Relaxed structures from a DFT study of C on Si's site next to a vacancy of Si in Si (Fd-3m)

They can include metastable forms, forms that only their symmetry keeps from distorting, and reference structures, such as a clean host or a free molecule. Many lattices were held, and may come from another functional. Learned potentials proposed many of the starting structures, and made any amorphous part.

A supercell with the defect (1 C and 214 Si atoms, charge -1, net moment 3 μB), relaxed in HSE06:
215
Lattice="16.3327 0 0 0 0 16.3327 0 -16.3327 0" pbc="T T T"
Si 0.503 -15.747 0.594
Si 0.67 -4.665 0.58
Si 3.305 -2.03 0.58
Si 14.388 -1.858 0.585
Si 6.119 -15.655 0.678
Si 11.564 -15.637 0.694
Si 3.368 -12.971 0.664
Si 8.837 -12.924 0.68
Si 14.278 -12.927 0.694
Si 0.677 -10.212 0.676
Si 6.111 -10.211 0.674
Si 11.565 -10.198 0.68
Si 3.393 -7.472 0.671
Si 8.852 -7.47 0.673
Si 14.295 -7.479 0.677
Si 6.112 -4.753 0.671
Si 11.611 -4.727 0.662
Si 8.851 -2.037 0.676
Si 4.75 -14.297 2.035
Si 10.195 -14.284 2.048
Si 15.642 -14.31 2.023
Si 2.033 -11.584 2.032
Si 7.475 -11.565 2.041
Si 12.924 -11.557 2.047
Si 4.753 -8.841 2.034
Si 10.205 -8.835 2.04
Si 15.654 -8.841 2.036
Si 2.025 -6.06 1.977
Si 7.481 -6.113 2.034
Si 12.939 -6.107 2.034
Si 4.699 -3.386 1.977
Si 10.226 -3.392 2.031
Si 15.63 -3.326 1.965
Si 1.97 -0.657 1.972
Si 7.482 -0.681 2.036
Si 12.952 -0.668 2.02
Si 3.37 -15.669 3.365
Si 8.837 -15.652 3.407
Si 14.278 -15.637 3.407
Si 0.666 -12.941 3.392
Si 6.113 -12.933 3.399
Si 11.564 -12.924 3.408
Si 3.394 -10.213 3.391
Si 8.844 -10.204 3.4
Si 14.291 -10.198 3.406
Si 0.683 -7.45 3.365
Si 6.124 -7.484 3.393
Si 11.574 -7.47 3.397
Si 3.392 -4.753 3.38
Si 8.855 -4.754 3.389
Si 14.311 -4.726 3.361
Si 0.674 -2.035 3.375
Si 6.09 -2.043 3.365
Si 11.584 -2.025 3.389
Si 2.033 -14.3 4.749
Si 2.034 -8.836 4.742
Si 4.758 -6.119 4.746
Si 15.652 -6.104 4.741
Si 2.033 -3.394 4.746
Si 7.477 -3.395 4.74
Si 12.941 -3.393 4.745
Si 4.745 -0.68 4.742
Si 15.65 -0.677 4.75
Si 7.475 -14.291 4.767
Si 12.924 -14.285 4.775
Si 4.754 -11.571 4.762
Si 10.204 -11.564 4.767
Si 15.649 -11.568 4.764
Si 7.483 -8.843 4.761
Si 12.931 -8.833 4.766
Si 10.21 -6.115 4.762
Si 10.211 -0.678 4.761
Si 0.677 -15.656 6.122
Si 6.111 -15.658 6.122
Si 11.566 -15.652 6.133
Si 3.394 -12.941 6.12
Si 8.843 -12.931 6.128
Si 14.291 -12.926 6.134
Si 0.682 -10.207 6.126
Si 6.123 -10.211 6.121
Si 11.571 -10.204 6.127
Si 3.403 -7.489 6.11
Si 8.851 -7.484 6.121
Si 14.299 -7.47 6.121
Si 0.681 -4.759 6.115
Si 6.129 -4.764 6.11
Si 11.582 -4.754 6.118
Si 3.398 -2.042 6.116
Si 8.849 -2.041 6.124
Si 14.296 -2.037 6.12
Si 4.752 -14.298 7.492
Si 10.205 -14.291 7.495
Si 15.653 -14.296 7.492
Si 2.034 -11.591 7.497
Si 7.483 -11.571 7.489
Si 12.931 -11.565 7.498
Si 4.761 -8.852 7.481
Si 10.21 -8.843 7.489
Si 15.655 -8.841 7.491
Si 2.042 -6.128 7.473
Si 7.491 -6.122 7.481
Si 12.938 -6.113 7.49
Si 4.769 -3.402 7.472
Si 10.232 -3.395 7.495
Si 15.656 -3.4 7.484
Si 2.039 -0.684 7.485
Si 7.482 -0.682 7.489
Si 12.936 -0.681 7.49
Si 6.122 -12.938 8.849
Si 3.402 -10.222 8.844
Si 8.85 -10.211 8.848
Si 6.131 -7.492 8.841
Si 11.579 -7.483 8.848
Si 3.414 -4.774 8.828
Si 8.863 -4.763 8.844
Si 0.684 -2.045 8.85
Si 3.392 -15.661 8.862
Si 8.85 -15.659 8.861
Si 14.294 -15.655 8.853
Si 0.682 -12.967 8.883
Si 11.572 -12.934 8.86
Si 14.298 -10.21 8.861
Si 0.689 -7.479 8.854
Si 14.3 -4.753 8.859
Si 6.12 -2.048 8.853
Si 11.607 -2.043 8.881
Si 7.479 -14.299 10.219
Si 12.937 -14.297 10.223
Si 4.756 -11.587 10.215
Si 10.209 -11.569 10.217
Si 15.651 -11.591 10.228
Si 2.042 -8.861 10.206
Si 7.49 -8.851 10.211
Si 12.937 -8.841 10.219
Si 4.771 -6.131 10.202
Si 10.227 -6.118 10.214
Si 15.659 -6.113 10.22
Si 2.057 -3.417 10.194
Si 7.499 -3.403 10.204
Si 4.751 -0.688 10.22
Si 10.229 -0.68 10.226
Si 15.655 -0.683 10.216
Si 2.023 -14.357 10.274
Si 12.995 -3.385 10.273
Si 6.111 -15.662 11.58
Si 11.607 -15.668 11.601
Si 3.39 -12.954 11.581
Si 14.309 -12.97 11.604
Si 8.852 -12.942 11.577
Si 0.681 -10.219 11.575
Si 6.127 -10.222 11.569
Si 11.581 -10.213 11.577
Si 3.414 -7.505 11.559
Si 8.862 -7.488 11.568
Si 14.3 -7.473 11.579
Si 0.705 -4.754 11.578
Si 6.142 -4.774 11.558
Si 11.592 -4.752 11.58
Si 3.393 -2.066 11.579
Si 8.856 -2.042 11.574
Si 0.668 -15.754 11.669
Si 14.391 -2.03 11.666
Si 4.697 -14.357 12.948
Si 10.223 -14.3 12.939
Si 2.03 -11.59 12.941
Si 7.475 -11.592 12.938
Si 12.94 -11.585 12.938
Si 4.767 -8.861 12.931
Si 10.231 -8.836 12.937
Si 15.655 -8.849 12.933
Si 2.057 -6.139 12.916
Si 7.498 -6.128 12.929
Si 12.995 -6.059 12.947
Si 4.777 -3.418 12.915
Si 10.225 -3.394 12.939
Si 7.486 -0.685 12.933
Si 15.626 -14.367 13.005
Si 13 -0.658 13.001
Si 15.917 -3.265 13.067
Si 1.903 -0.948 13.068
C 1.004 -2.368 13.966
Si 3.303 -15.754 14.304
Si 8.85 -15.656 14.295
Si 0.671 -12.962 14.299
Si 6.088 -12.967 14.29
Si 11.58 -12.94 14.305
Si 3.396 -10.219 14.291
Si 8.847 -10.207 14.29
Si 14.295 -10.213 14.295
Si 0.683 -7.483 14.288
Si 6.119 -7.48 14.285
Si 11.607 -7.45 14.289
Si 3.393 -4.754 14.267
Si 8.856 -4.759 14.29
Si 14.391 -4.665 14.302
Si 6.121 -2.045 14.288
Si 11.596 -2.035 14.297
Si 14.375 -15.744 14.466
Si 1.903 -3.265 15.386
Si 2.039 -8.848 15.649
Si 4.751 -6.112 15.645
Si 15.656 -6.115 15.649
Si 7.487 -3.4 15.648
Si 4.754 -0.683 15.65
Si 1.965 -14.368 15.679
Si 7.481 -14.296 15.652
Si 12.947 -14.309 15.662
Si 4.743 -11.591 15.654
Si 10.209 -11.569 15.654
Si 15.649 -11.583 15.656
Si 7.481 -8.841 15.65
Si 12.936 -8.841 15.651
Si 10.232 -6.104 15.652
Si 13.006 -3.325 15.675
Si 10.221 -0.677 15.655
